Relaxed structures: amorphous SiO2/HfO2 with an oxide layer of 50% Nb and 50% Sr

Each slab has the added oxide between SiO2 below and HfO2 above. Learned potentials melted, quenched and relaxed it. DFT then relaxed only its middle, for up to 12 steps.

A slab (Hf24Nb4O110Si24Sr4), relaxed in r2SCAN:
166
Lattice="10.5 0 0 0 10.5 0 0 0 29" pbc="T T F"
O 3.967 4.629 5.029
O 3.258 1.998 5.264
O 1.226 3.705 5.32
O 4.621 7.228 5.362
Si 2.859 3.557 5.623
O 6.643 5.344 5.691
Si 5.016 5.669 5.776
O 6.356 9.007 6.026
O 9.648 1.973 6.092
O 9.304 4.615 6.072
O 8.404 7.239 6.13
O 3.869 9.921 6.08
Si 10.417 3.417 6.302
Si 4.815 8.59 6.295
O 8.76 9.915 6.253
Si 3.644 0.997 6.511
Si 8.084 5.656 6.456
Si 7.81 8.662 6.658
Si 8.967 0.831 7.041
O 5.014 1.647 7.099
O 2.965 3.715 7.235
O 4.716 5.544 7.353
O 7.546 1.38 7.599
O 2.458 1.23 7.653
O 0.539 3.223 7.821
O 4.599 8.04 7.825
O 2.336 6.853 8.009
O 8.011 5.58 8.085
Si 6.07 1.26 8.246
Si 2.073 2.758 8.187
O 9.85 0.458 8.335
Si 3.93 6.607 8.251
O 7.625 8.585 8.291
O 5.637 10.237 8.615
O 10.43 6.488 8.809
O 0.984 8.976 8.9
Si 1.245 7.389 9.092
Si 9.033 5.87 9.39
Si 6.758 9.375 9.44
Si 0.264 10.312 9.472
O 2.517 3.411 9.598
O 5.854 2.04 9.659
O 4.257 6.237 9.785
O 1.353 0.949 9.948
Sr 6.235 4.418 10.218
O 9.047 4.43 10.191
O 7.447 0.142 10.254
O 8.332 6.854 10.431
O 1.882 7.032 10.549
O 6.236 8.29 10.479
O 9.934 9.928 10.804
Si 6.513 1.247 11.049
O 9.526 2.009 11.101
Si 3.31 6.486 11.114
Si 2.284 3.679 11.185
O 2.971 10.097 11.349
Si 2.004 0.889 11.462
Si 9.683 3.578 11.497
O 0.755 4.015 11.485
Si 7.104 7.281 11.47
O 3.179 4.961 11.681
O 2.788 2.273 11.822
O 6.942 2.585 11.811
O 6.229 5.998 11.851
O 5.587 0.365 12.021
Si 9.738 0.606 11.951
O 3.923 7.623 12.105
O 0.788 0.759 12.523
Si 3.252 9.07 12.569
O 7.599 7.986 12.783
O 9.07 3.836 12.948
O 8.585 0.354 13.014
O 1.811 8.571 13.046
Si 5.445 0.184 13.673
O 3.972 9.92 13.725
Hf 7.473 2.681 13.888
O 9.724 7.422 14.126
O 5.677 1.654 14.309
Sr 5.878 6.437 14.383
O 6.375 9.622 14.388
Hf 8.268 9.007 14.468
Nb 0.847 8.112 14.569
O 7.035 4.313 14.702
O 1.452 6.149 14.731
O 10.356 9.842 14.763
O 4.049 4.854 15.197
Sr 9.228 5.302 15.272
O 8.634 1.952 15.352
O 7.74 7.473 15.73
O 0.786 2.054 15.997
Nb 2.847 5.926 15.989
O 4.185 7.357 15.986
Nb 9.958 0.774 16.063
O 1.574 8.276 16.231
O 8.388 9.852 16.402
Sr 4.758 3.001 16.79
O 2.293 4.487 17.204
O 6.778 4.312 17.644
O 9.614 4.362 17.646
O 0.239 10.15 17.562
Hf 7.889 8.245 17.663
O 6.719 1.776 17.811
O 6.294 6.877 17.806
O 9.628 1.831 17.893
O 2.753 1.893 17.872
Hf 1.06 2.95 17.907
O 2.728 6.807 17.929
O 9.835 7.309 17.862
Hf 4.556 7.976 17.902
O 5.966 9.41 18.074
Nb 8.076 3.137 18.308
Hf 1.185 8.366 18.269
O 3.119 9.373 18.313
O 4.516 4.467 19.123
O 8.259 9.703 19.179
Hf 6.493 0.447 19.261
Hf 2.745 0.546 19.331
Hf 6.287 5.544 19.305
Hf 9.8 5.746 19.294
Hf 9.898 0.34 19.374
O 1.029 4.396 19.44
Hf 2.789 5.406 19.384
O 1.021 1.759 19.742
O 8.052 6.891 19.714
O 4.629 1.19 19.77
O 8.095 4.34 19.776
O 1.034 6.922 19.811
O 4.58 6.99 19.769
O 1.034 9.664 19.819
O 8.118 1.728 19.859
O 2.831 0.519 21.459
O 6.328 0.52 21.457
O 9.826 0.518 21.454
O 2.831 5.769 21.457
O 6.324 5.769 21.459
O 9.829 5.768 21.454
O 2.832 3.046 21.65
O 9.83 3.044 21.649
O 6.327 8.297 21.648
O 9.829 8.296 21.649
O 6.325 3.046 21.651
O 2.832 8.295 21.65
Hf 1.081 1.93 21.937
Hf 4.579 1.928 21.941
Hf 8.078 1.93 21.939
Hf 1.079 7.181 21.936
Hf 4.579 7.178 21.939
Hf 8.078 7.181 21.938
Hf 2.831 4.515 23.041
Hf 6.328 4.514 23.043
Hf 9.83 4.515 23.038
Hf 2.832 9.765 23.041
Hf 6.33 9.766 23.041
Hf 9.83 9.768 23.038
O 1.075 0.561 23.411
O 4.583 0.559 23.417
O 8.081 0.56 23.413
O 1.076 5.809 23.407
O 4.579 5.808 23.415
O 8.081 5.807 23.408
O 1.082 3.367 23.464
O 4.577 3.365 23.472
O 8.079 3.366 23.465
O 1.082 8.62 23.462
O 4.58 8.616 23.468
O 8.078 8.617 23.464

A slab (Hf24Nb4O110Si24Sr4), relaxed in r2SCAN:
166
Lattice="10.5 0 0 0 10.5 0 0 0 30" pbc="T T F"
O 2.502 4.258 5.338
O 5.231 5.897 5.56
O 10.445 3.09 5.756
Si 3.899 4.96 5.987
O 7.493 2.953 6.182
O 7.966 6.501 6.217
O 4.702 3.563 6.315
Si 1.437 3.488 6.351
Si 9.06 3.06 6.697
Si 6.396 6.218 6.704
O 0.376 6.528 6.729
O 2.119 2.193 7.015
O 3.147 6.063 6.96
Si 6.14 3.351 7.064
Si 9.309 6.097 7.099
O 9.16 4.525 7.341
O 6.425 4.864 7.641
O 5.918 7.503 7.56
O 9.197 1.808 7.73
O 1.319 4.409 7.711
Si 1.668 5.991 7.65
O 5.834 2.175 8.134
O 5.696 10.062 8.298
O 3.481 0.656 8.38
O 9.209 6.753 8.548
Si 2.323 1.757 8.567
Si 6.169 8.598 8.719
Si 5.029 0.92 8.798
O 7.749 8.847 8.911
O 0.892 1.212 9.089
O 1.892 6.64 9.13
Si 9.854 1.72 9.212
O 2.916 2.731 9.722
Si 8.566 7.66 9.661
O 9.997 3.165 9.898
O 9.086 0.682 10.18
O 5.504 8.168 10.163
O 5.064 1.275 10.397
O 7.556 6.728 10.501
O 9.572 8.496 10.593
Si 1.497 6.405 10.713
O 0.088 5.596 10.874
Si 3.873 2.304 10.97
Si 9.705 4.2 11.154
O 2.686 5.426 11.226
Si 9.412 9.975 11.232
O 4.72 3.66 11.287
O 8.139 4.21 11.306
Si 6.225 7.199 11.278
O 1.63 7.825 11.513
O 5.212 6.087 11.808
Sr 7.133 2.21 11.892
Si 4.045 4.998 11.924
O 0.294 10.149 12.036
O 7.996 10.118 12.057
O 3.196 1.672 12.249
O 10.35 3.544 12.536
Si 1.393 9.043 12.612
O 6.759 7.871 12.656
Si 7.005 9.383 13.147
O 2.697 9.763 13.191
O 5.554 10.053 13.204
O 3.743 4.648 13.473
O 5.44 2.024 13.729
Nb 4.106 0.741 13.812
O 0.485 8.32 13.802
O 8.983 1.7 13.96
Si 9.579 3.294 13.96
O 1.285 5.736 14.132
O 8.295 4.16 14.273
O 7.844 9.433 14.532
Sr 6.02 4.163 14.841
Nb 2.37 4.26 14.817
Si 0.875 7.14 14.823
O 3.053 2.47 14.931
O 0.335 3.372 15.083
Nb 9.007 0.356 15.429
O 4.037 0.331 15.677
O 2.147 7.643 15.692
O 10.054 6.837 15.788
O 0.189 0.784 15.893
O 3.412 5.085 16.018
Sr 7.459 7.529 16.542
O 8.331 1.934 16.57
O 4.914 7.755 16.794
Hf 3.615 1.882 16.915
O 5.647 2.393 16.852
O 8.672 9.812 16.942
O 6.237 5.241 16.971
Hf 10.492 2.607 17.073
O 9.415 4.438 17.096
Si 10.217 5.867 17.109
Nb 3.277 7.128 17.146
O 1.9 3.009 17.236
O 1.29 5.669 17.38
Si 7.048 2.037 17.572
O 9.416 6.538 18.347
O 2.794 8.489 18.309
O 3.268 0.688 18.5
O 7.02 0.749 18.542
O 0.071 0.985 18.611
Hf 5.457 4.649 18.593
O 3.751 5.792 18.596
O 7.263 3.209 18.731
O 3.893 3.204 18.753
O 7.336 8.498 18.775
Sr 5.103 9.508 18.829
O 0.011 8.862 18.866
O 0.055 3.562 19.045
Hf 2.075 4.538 19.015
Hf 8.79 9.92 19.03
Hf 1.654 9.969 19.231
Hf 8.732 4.811 19.402
O 6.807 5.679 19.623
O 1.293 5.981 20.038
Hf 0.113 7.446 20.447
O 5.291 0.863 20.547
O 8.796 0.928 20.473
Hf 3.648 2.005 20.465
Hf 0.047 2.081 20.468
Hf 7.197 7.471 20.535
O 1.809 0.967 20.624
Hf 6.945 1.962 20.561
O 5.449 3.42 20.83
O 2.034 3.458 20.784
O 8.997 6.157 20.807
O 8.819 3.423 20.916
O 5.584 8.503 20.905
O 1.645 8.823 20.858
O 8.84 8.766 20.863
O 0.144 2.276 22.567
O 3.642 2.276 22.567
O 7.144 2.278 22.566
O 0.145 7.526 22.569
O 3.643 7.526 22.57
O 7.147 7.527 22.569
O 0.15 4.803 22.764
O 3.648 4.802 22.763
O 7.149 4.804 22.761
O 0.148 10.052 22.763
O 3.647 10.052 22.763
O 7.148 10.053 22.76
Hf 1.898 3.687 23.053
Hf 5.399 3.689 23.051
Hf 8.899 3.69 23.051
Hf 1.897 8.938 23.055
Hf 5.398 8.94 23.052
Hf 8.898 8.939 23.053
Hf 7.149 1.025 24.15
Hf 0.148 1.025 24.151
Hf 3.649 1.025 24.151
Hf 0.15 6.274 24.154
Hf 3.65 6.272 24.154
Hf 7.15 6.274 24.153
O 1.895 2.317 24.526
O 5.396 2.319 24.522
O 8.895 2.319 24.523
O 1.895 7.567 24.529
O 5.396 7.568 24.525
O 8.898 7.569 24.526
O 1.901 5.126 24.578
O 5.401 5.127 24.577
O 8.899 5.127 24.577
O 1.899 10.376 24.577
O 5.4 10.377 24.576
O 8.898 10.377 24.577

A slab (Hf24Nb4O110Si24Sr4), relaxed in r2SCAN:
166
Lattice="10.5 0 0 0 10.5 0 0 0 29" pbc="T T F"
O 4.016 4.548 5.195
O 1.372 5.433 5.314
O 9.2 5.596 5.267
O 5.059 8.904 5.276
O 6.581 5.103 5.401
O 3.246 7.139 5.374
O 7.426 7.683 5.44
O 7.062 10.428 5.513
O 5.934 2.507 5.559
O 8.515 2.015 5.662
O 2.529 9.743 5.653
O 0.161 3.307 5.835
Si 2.9 5.617 5.782
Si 7.759 6.128 5.849
Si 5.436 4.038 5.866
Si 3.629 8.592 5.946
Si 6.535 8.962 5.942
O 0.315 0.647 5.965
Si 0.003 4.905 5.988
Si 7.073 1.446 6.092
Si 9.963 1.967 6.365
Si 1.467 10.311 6.738
O 2.956 5.472 7.407
O 5.168 4.098 7.481
O 7.894 6.068 7.46
O 0.84 8.974 7.456
O 10.377 5.223 7.587
O 3.792 8.636 7.582
O 6.391 8.9 7.581
O 7.075 1.338 7.711
O 2.117 0.875 7.811
O 5.305 6.587 7.941
O 9.82 1.981 7.985
Si 4.356 5.309 8.206
O 4.625 1.343 8.29
Si 5.158 8.145 8.323
Si 9.157 5.873 8.44
Si 6.089 1.885 8.876
O 9.665 7.358 8.901
Si 0.176 8.613 8.874
Si 3.206 1.02 9.043
O 9.823 9.972 9.196
O 6.718 3.357 9.271
Si 9.946 1.094 9.391
O 8.76 4.998 9.703
O 1.516 8.181 9.696
O 4.033 5.008 9.77
O 4.535 8.113 9.846
O 3.163 10.181 9.926
Si 2.979 8.628 10.233
O 0.81 1.236 10.303
O 8.749 1.641 10.348
O 3.344 2.088 10.31
Si 7.456 4.321 10.344
O 5.899 1.355 10.409
O 6.362 5.418 10.813
Si 4.849 4.985 11.179
Si 4.638 1.901 11.288
O 7.949 3.668 11.732
O 2.777 8.166 11.764
Si 8.759 2.282 11.872
O 4.848 3.454 11.867
Si 0.703 1.077 11.981
O 6.911 9.645 11.957
O 10.068 10.339 12.156
O 10.31 2.432 12.332
O 4.32 6.031 12.282
O 4.73 0.82 12.519
O 1.909 0.766 12.92
Si 3.69 7.442 12.862
Si 5.641 9.97 12.863
O 7.962 1.438 12.98
Nb 8.508 9.992 13.136
O 4.827 8.595 13.169
O 8.661 8.035 13.409
O 3.013 7.086 14.242
O 6.346 10.352 14.304
Sr 5.74 2.596 14.611
O 9.017 9.998 14.881
Sr 2.123 9.884 15.004
O 10.079 6.191 15.059
O 7.681 6.191 15.188
Nb 8.944 7.905 15.26
Sr 1.836 5.281 15.419
O 4.182 0.757 15.525
Sr 5.376 6.571 15.457
O 3.969 3.868 15.878
O 7.568 3.613 15.953
O 0.183 8.447 16.003
O 10.466 3.79 16.062
Nb 8.934 4.991 16.072
O 7.181 8.541 16.133
Nb 5.525 10.189 16.104
O 4.262 8.726 16.161
O 6.234 1.265 17.116
O 8.935 6.793 17.449
O 1.983 1.874 17.641
Hf 3.643 3.21 17.731
O 2.172 7.053 17.721
O 9.15 1.769 17.807
O 1.998 4.421 17.787
O 5.538 6.906 17.828
O 2.114 9.598 17.802
Hf 7.374 2.899 17.983
Hf 0.312 2.999 18.047
O 5.606 3.981 17.997
O 8.973 4.31 17.972
Hf 0.439 8.332 18.026
O 9.09 9.356 18.044
O 5.621 9.479 18.042
Hf 3.814 8.226 18.218
Hf 7.353 8.21 18.195
O 4.025 1.546 19.07
Hf 2.131 0.496 19.281
Hf 5.655 0.443 19.44
Hf 9.148 0.404 19.358
Hf 5.571 5.508 19.363
Hf 2.077 5.697 19.363
Hf 9.061 5.685 19.431
O 0.271 6.828 19.434
O 0.391 1.556 19.588
O 7.308 1.559 19.562
O 7.357 6.773 19.615
O 3.746 4.276 19.71
O 3.828 6.789 19.664
O 7.347 4.249 19.821
O 0.324 4.277 19.772
O 0.43 9.561 19.776
O 3.804 9.567 19.826
O 7.337 9.519 19.854
O 2.087 0.18 21.481
O 5.589 0.179 21.479
O 9.086 0.179 21.484
O 2.088 5.428 21.47
O 5.59 5.429 21.469
O 9.088 5.428 21.468
O 2.088 2.899 21.668
O 5.585 2.9 21.669
O 9.086 2.901 21.67
O 2.088 8.154 21.673
O 5.586 8.152 21.673
O 9.088 8.153 21.674
Hf 0.338 4.014 21.951
Hf 3.837 4.013 21.953
Hf 7.336 4.015 21.951
Hf 0.338 9.267 21.966
Hf 3.838 9.266 21.963
Hf 7.337 9.267 21.964
Hf 2.087 1.43 23.063
Hf 5.586 1.428 23.062
Hf 9.085 1.432 23.065
Hf 2.087 6.675 23.055
Hf 5.586 6.675 23.055
Hf 9.086 6.674 23.056
O 0.338 0.134 23.441
O 3.841 0.132 23.437
O 7.335 0.133 23.44
O 0.337 5.379 23.425
O 3.838 5.379 23.426
O 7.339 5.38 23.426
O 0.337 2.576 23.48
O 3.835 2.574 23.484
O 7.335 2.576 23.481
O 0.337 7.82 23.485
O 3.835 7.82 23.485
O 7.335 7.82 23.484

A slab (Hf24Nb4O110Si24Sr4), relaxed in r2SCAN:
166
Lattice="10.5 0 0 0 10.5 0 0 0 30" pbc="T T F"
O 6.726 3.791 5.5
O 4.233 2.712 5.569
O 1.91 1.123 5.959
O 9.252 4.657 5.996
Si 5.255 3.833 6.185
O 4.84 5.424 6.163
O 0.233 6.815 6.313
O 0.331 9.541 6.335
Si 3.357 1.663 6.486
Si 7.985 3.82 6.527
O 4.16 0.255 6.713
O 8.288 2.269 6.846
O 8.543 8.26 6.788
Si 10.164 8.204 6.948
Si 10.364 5.351 6.951
Si 1.011 0.326 7.06
O 1.026 4.237 7.094
O 6.202 9.382 7.187
O 4.175 7.852 7.319
Si 4.406 6.244 7.529
Si 4.647 9.438 7.567
O 10.489 1.35 7.766
O 2.946 2.609 7.767
O 5.408 3.419 7.781
Si 7.622 9.087 7.841
O 7.623 4.59 7.918
O 3.037 5.492 7.92
Si 8.918 1.454 8.084
Si 2.288 4.052 8.095
O 8.337 10.475 8.178
O 1.908 10.267 8.285
O 9.9 5.67 8.483
O 10.433 8.205 8.562
O 5.475 5.844 8.738
Si 6.268 4.406 8.771
O 4.267 9.809 9.108
O 7.386 8.302 9.226
O 8.599 2.178 9.482
Si 10.288 6.881 9.489
O 1.979 3.986 9.68
Si 2.729 9.938 9.654
O 6.5 3.623 10.149
O 0.969 6.314 10.395
O 2.592 8.478 10.386
O 9.177 7.141 10.613
Si 8.152 8.367 10.647
O 2.285 0.602 10.728
Si 7.796 2.822 10.74
O 8.852 9.786 10.812
Si 1.886 5.081 10.862
O 3.218 5.915 11.234
O 5.02 7.625 11.242
Si 3.416 7.521 11.424
O 10.198 1.301 11.572
O 7.513 1.477 11.598
O 8.478 3.853 11.806
Si 8.789 0.485 11.894
Si 1.179 0.742 11.931
O 7.334 8.122 12.025
O 1.421 4.244 12.143
O 6.6 5.562 12.142
Si 6.111 7.075 12.285
O 0.97 9.725 12.443
Si 7.668 4.66 13.014
O 3.119 7.998 12.951
O 1.664 1.764 13.152
O 8.664 0.031 13.401
Si 1.396 3.382 13.493
O 8.639 5.693 13.848
O 5.722 7.273 13.841
Nb 1.206 8.556 13.941
O 0.479 6.886 13.976
O 7.025 3.681 14.1
O 0.024 3.634 14.284
O 2.636 3.754 14.504
Sr 8.126 8.515 14.53
Sr 8.702 1.979 14.795
Nb 4.213 8.005 14.856
O 5.523 9.592 14.852
O 3.409 6.29 15.03
O 2.709 9.17 15.086
O 0.139 9.439 15.059
Nb 9.951 5.52 15.325
Si 2.743 4.938 15.647
Sr 1.677 0.789 15.966
O 1.23 5.285 16.118
O 9.333 7.12 16.184
O 6.75 1.247 16.292
Sr 6.245 3.754 16.425
O 9 4.449 16.512
Nb 5.802 10.24 16.584
O 9.884 1.127 16.669
O 4.59 8.088 16.717
O 3.75 4.449 16.803
O 4.055 0.607 16.918
O 7.425 9.073 17.062
Hf 8.814 7.868 18.027
O 7.711 6.088 18.29
O 7.84 2.838 18.37
Hf 9.239 1.227 18.453
O 2.639 2.62 18.535
O 5.14 2.766 18.616
O 10.41 2.889 18.599
O 5.128 6.089 18.578
O 10.219 6.289 18.61
O 9.952 9.604 18.625
O 5.31 9.792 18.602
Hf 9.064 4.527 18.721
Hf 4.044 7.918 18.654
Hf 3.82 0.978 18.95
Hf 3.791 4.456 18.893
O 2.639 6.524 18.898
O 2.63 9.415 18.882
O 7.609 0.807 19.812
O 7.674 8.063 19.863
Hf 6.553 2.704 20.025
Hf 6.53 6.182 19.996
Hf 0.963 9.794 20.027
Hf 1.257 2.71 20.074
Hf 1.053 6.137 20.076
Hf 6.552 9.688 20.168
O 2.312 0.93 20.327
O 2.342 4.445 20.288
O 7.659 4.478 20.266
O 10.316 1.021 20.427
O 5.134 4.458 20.542
O 10.324 4.498 20.532
O 5.086 7.964 20.488
O 5.146 0.993 20.567
O 0.319 7.971 20.615
O 1.062 2.732 22.198
O 6.312 2.735 22.197
O 1.06 6.223 22.199
O 6.311 6.225 22.199
O 1.058 9.723 22.195
O 6.308 9.728 22.194
O 3.785 2.725 22.398
O 9.033 2.726 22.392
O 3.783 6.223 22.398
O 9.033 6.226 22.395
O 3.78 9.721 22.392
O 9.031 9.727 22.386
Hf 4.894 0.973 22.679
Hf 10.146 0.976 22.677
Hf 4.899 4.475 22.685
Hf 10.149 4.476 22.682
Hf 4.894 7.973 22.681
Hf 10.145 7.975 22.678
Hf 2.31 2.722 23.785
Hf 7.561 2.724 23.782
Hf 2.309 6.22 23.787
Hf 7.56 6.225 23.784
Hf 2.308 9.719 23.782
Hf 7.559 9.725 23.777
O 1.012 0.977 24.151
O 3.453 0.967 24.205
O 6.263 0.979 24.151
O 8.705 0.973 24.203
O 1.016 4.475 24.16
O 3.458 4.471 24.211
O 6.266 4.478 24.161
O 8.708 4.474 24.205
O 1.012 7.972 24.154
O 3.453 7.972 24.209
O 6.264 7.98 24.152
O 8.705 7.979 24.203

A slab (Hf24Nb4O110Si24Sr4), relaxed in r2SCAN:
166
Lattice="10.5 0 0 0 10.5 0 0 0 30" pbc="T T F"
O 2.177 1.953 5.237
O 4.917 3.121 5.498
O 10.025 1.533 5.654
O 7.594 2.522 5.751
O 1.139 9.95 5.756
O 7.888 10.375 5.883
Si 1.027 1.058 6.015
Si 3.613 2.255 6.009
O 4.228 0.771 6.183
Si 8.544 1.323 6.299
Si 6.32 3.353 6.335
O 6.665 4.953 6.343
O 7.317 7.693 6.281
O 0.892 7.412 6.495
O 9.104 5.886 6.616
O 3.289 8.769 6.634
O 0.946 4.78 6.837
Si 1.653 8.799 6.804
Si 7.544 6.204 6.923
Si 7.343 9.203 6.884
Si 0.102 6.146 7.145
Si 4.272 9.977 7.153
O 3.107 3.1 7.309
O 5.803 9.532 7.275
O 1.308 1.248 7.62
O 6.145 2.661 7.814
Si 2.081 4.221 7.845
O 8.712 1.345 7.944
O 3.034 5.487 8.2
O 8.376 9.32 8.164
O 1.35 9.315 8.345
O 3.615 0.023 8.538
O 7.179 6.339 8.502
Si 2.012 0.276 8.732
O 10.498 6.438 8.725
Si 8.544 0.18 9.068
O 1.469 3.649 9.221
Si 5.697 2.966 9.386
O 5.289 4.548 9.363
O 6.922 0.155 9.531
Si 4.002 5.533 9.481
O 4.27 7.103 9.733
O 4.339 2.241 10
Si 7.448 6.811 10.074
O 1.993 0.807 10.251
Si 10.252 6.292 10.341
O 9.151 0.88 10.408
O 6.922 2.648 10.433
O 8.689 5.921 10.54
O 7.675 8.399 10.472
Si 1.783 4.181 10.729
O 3.156 5.017 10.761
Si 6.715 9.695 10.833
Si 3.171 1.714 10.995
O 0.102 7.676 11.022
O 0.523 5.075 11.116
O 6.237 6.502 11.14
O 5.266 9.065 11.107
Si 4.887 7.492 11.189
Si 7.882 1.606 11.299
O 2.145 2.867 11.613
O 7.087 0.322 11.963
O 3.761 0.946 12.248
O 8.678 2.47 12.397
O 4.164 7.055 12.513
Si 0.036 8.228 12.588
O 9.807 9.612 12.658
Sr 0.461 1.035 12.79
O 1.62 8.287 12.99
O 9.644 7.097 13.439
Sr 6.047 5.624 13.67
Si 3.759 0.451 13.822
Si 8.757 3.038 13.985
O 4.359 9.483 13.97
O 8.303 4.578 14.068
Nb 3.09 7.752 14.176
O 2.223 0.426 14.333
O 10.316 2.808 14.416
O 4.642 1.499 14.717
O 2.266 6.217 14.69
O 7.932 1.936 14.834
O 2.651 3.741 14.98
Nb 9.126 6.394 15.125
O 4.759 7.173 15.187
O 5.296 4.371 15.584
O 7.336 6.585 15.649
O 10.482 5.203 15.729
O 2.216 8.515 15.712
Nb 4.064 2.997 15.829
Hf 0.884 3.402 16.108
O 10.042 7.595 16.196
Sr 5.672 9.43 16.16
O 10.443 10.3 16.235
O 2.153 1.849 16.446
Nb 1.909 10.483 16.362
Hf 1.528 6.499 16.591
Hf 8.368 1.621 16.757
Hf 5.389 6.174 16.886
O 3.611 10.236 17.039
O 7.518 3.249 17.29
O 3.445 6.038 17.324
O 10.166 2.468 17.394
O 6.792 0.626 17.476
O 1.546 4.65 17.634
O 3.978 3.038 17.693
Hf 10.103 9.127 17.927
O 5.51 7.773 18.021
O 1.271 7.764 18.128
O 8.44 8.187 18.307
O 1.248 0.16 18.405
O 9.067 0.364 18.582
O 5.437 4.98 18.598
Hf 3.266 4.573 18.859
O 8.628 5.389 18.879
Hf 7.23 4.073 19.036
Sr 3.647 0.797 19.185
Hf 0.126 1.671 19.252
Hf 7.179 0.739 19.511
O 1.857 2.738 19.623
O 5.779 2.244 19.681
O 8.672 2.511 19.758
Hf 8.863 7.104 19.875
Hf 5.19 7.95 20.002
O 10.391 8.812 19.998
O 6.162 9.662 20.009
Hf 1.687 7.897 20.121
O 3.417 8.94 20.09
O 3.353 6.297 20.192
O 0.233 6.293 20.39
O 6.936 6.637 20.442
O 3.655 3.951 21.043
O 7.08 3.95 21.203
O 0.115 1.339 21.382
O 0.081 3.82 21.396
O 3.608 1.49 21.549
O 7.168 1.358 21.555
Hf 5.325 2.816 21.682
Hf 1.874 2.917 21.729
Hf 8.844 2.916 21.807
O 1.81 7.303 22.105
O 5.311 7.302 22.1
O 8.824 7.299 22.104
Hf 0.081 5.765 22.304
Hf 3.581 5.769 22.302
Hf 7.086 5.766 22.302
O 1.83 4.78 22.801
O 5.331 4.783 22.799
O 8.83 4.776 22.809
O 1.815 9.873 22.782
O 5.32 9.875 22.77
O 8.815 9.87 22.785
Hf 0.06 0.472 23.329
Hf 3.562 0.474 23.319
Hf 7.063 0.474 23.331
O 1.82 1.81 23.484
O 5.319 1.81 23.486
O 8.821 1.806 23.502
Hf 1.817 8.206 23.911
Hf 5.318 8.21 23.906
Hf 8.82 8.202 23.912
O 0.071 6.951 24.049
O 3.571 6.955 24.043
O 7.071 6.957 24.04
O 0.067 9.392 24.631
O 3.573 9.396 24.622
O 7.06 9.395 24.631
